Relaxed surfaces of Ba2ZnPN (P21/m)

Miller indices refer to the conventional cell with roughly a = 7.1 Å, b = 4.1 Å, c = 9.6 Å, beta = 115.9°. A slab's termination, or an adsorbate's site, needn't be the most stable one. Unless it was free, the lattice is the bulk crystal's, which may come from another functional.

A (001) slab (8 Ba, 4 N, 4 P and 4 Zn atoms), relaxed in r2SCAN:
20
Lattice="4.0974 0 0 0 7.078 0 0 0 31.0532" pbc="T T F"
Ba 3.073 0.216 7.974
P 3.073 3.808 8.819
Zn 1.024 2.634 8.969
N 1.024 0.712 9.489
Ba 1.024 5.485 10.875
Ba 3.073 1.621 11.52
N 3.073 6.354 12.744
Zn 3.073 4.529 13.367
P 1.024 3.302 13.751
Ba 1.024 6.881 14.517
Ba 3.073 3.079 16.537
P 3.073 6.658 17.302
Zn 1.024 5.431 17.686
N 1.024 3.606 18.309
Ba 1.024 1.261 19.533
Ba 3.073 4.475 20.179
N 3.073 2.17 21.564
Zn 3.073 0.248 22.084
P 1.024 6.152 22.234
Ba 1.024 2.667 23.079

A (10-1) slab (8 Ba, 4 N, 4 P and 4 Zn atoms), relaxed in r2SCAN:
20
Lattice="4.0974 0 0 0 9.124 0 0 0 26.8267" pbc="T T F"
Ba 3.073 1.565 8.006
N 1.024 3.389 7.979
Ba 3.073 5.267 7.973
P 1.024 7.912 8.996
Zn 1.024 3.463 9.889
Zn 3.073 7.918 10.256
P 3.073 3.485 11.11
Ba 1.024 0.796 12.003
Ba 1.024 6.089 12.15
N 3.073 7.943 12.198
N 1.024 1.181 14.629
Ba 3.073 3.035 14.677
Ba 3.073 8.328 14.823
P 1.024 5.639 15.716
Zn 1.024 1.206 16.571
Zn 3.073 5.661 16.938
P 3.073 1.212 17.83
N 3.073 5.735 18.847
Ba 1.024 7.559 18.82
Ba 1.024 3.857 18.853

A (100) slab (8 Ba, 4 N, 4 P and 4 Zn atoms), relaxed in r2SCAN:
20
Lattice="4.0974 0 0 0 9.62 0 0 0 26.6829" pbc="T T F"
P 1.024 5.503 8.34
Ba 1.024 9.056 8.69
Ba 3.073 3.144 8.884
Zn 3.073 6.499 8.891
N 1.024 1.633 10.149
N 3.073 8.083 10.069
Zn 1.024 3.1 11.429
Ba 1.024 6.539 11.473
Ba 3.073 0.477 11.746
P 3.073 3.984 12.37
P 1.024 8.723 14.313
Ba 1.024 2.61 14.937
Ba 3.073 6.168 15.21
Zn 3.073 9.607 15.253
N 3.073 1.454 16.534
N 1.024 4.624 16.614
Zn 1.024 6.208 17.792
Ba 1.024 9.563 17.799
Ba 3.073 3.651 17.993
P 3.073 7.204 18.343

A (20-1) slab (12 Ba, 6 N, 6 P and 6 Zn atoms), relaxed in r2SCAN:
30
Lattice="4.0974 0 0 0 17.3634 0 0 0 26.4777" pbc="T T F"
Ba 3.073 3.058 7.958
P 1.024 5.538 8.209
N 1.024 1.301 8.857
Zn 3.073 6.315 9.041
Ba 3.073 17.119 9.587
Ba 1.024 8.827 9.713
Zn 1.024 2.255 10.502
N 3.073 7.459 10.667
Ba 3.073 12.353 11.404
Ba 1.024 5.492 11.488
P 3.073 2.765 11.668
P 1.024 15.085 11.685
N 1.024 10.567 11.821
Zn 3.073 15.568 12.83
Ba 3.073 8.765 12.935
Ba 1.024 0.72 13.543
Zn 1.024 11.28 13.648
N 3.073 16.281 14.657
P 1.024 6.72 14.81
P 3.073 11.763 14.793
Ba 3.073 3.993 14.99
Ba 1.024 14.495 15.073
N 1.024 2.026 15.811
Zn 3.073 7.23 15.976
Ba 3.073 0.658 16.765
Ba 1.024 9.73 16.891
Zn 1.024 3.17 17.437
N 3.073 8.183 17.62
P 3.073 3.947 18.269
Ba 1.024 6.426 18.519

A (10-1) slab (12 Ba, 6 N, 6 P and 6 Zn atoms), relaxed in r2SCAN with the first 10 atoms held:
30
Lattice="4.0974 0 0 0 9.124 0 0 0 33.5423" pbc="T T F"
N 1.024 1.18 14.616
Ba 3.073 3.065 14.649
Ba 3.073 8.319 14.824
P 1.024 5.609 15.73
Zn 1.024 1.259 16.543
Zn 3.073 5.629 17
P 3.073 1.279 17.812
Ba 1.024 7.693 18.718
Ba 1.024 3.823 18.893
N 3.073 5.708 18.927
Ba 3.073 1.565 8.006
N 1.024 3.389 7.979
Ba 3.073 5.267 7.973
P 1.024 7.912 8.996
Zn 1.024 3.463 9.889
Zn 3.073 7.918 10.256
P 3.073 3.485 11.11
Ba 1.024 0.796 12.003
Ba 1.024 6.089 12.15
N 3.073 7.943 12.198
N 1.024 8.069 21.345
Ba 3.073 0.799 21.392
Ba 3.073 6.092 21.539
P 1.024 3.403 22.432
Zn 1.024 8.094 23.287
Zn 3.073 3.425 23.653
P 3.073 8.1 24.546
Ba 1.024 5.323 25.536
Ba 1.024 1.621 25.569
N 3.073 3.499 25.563
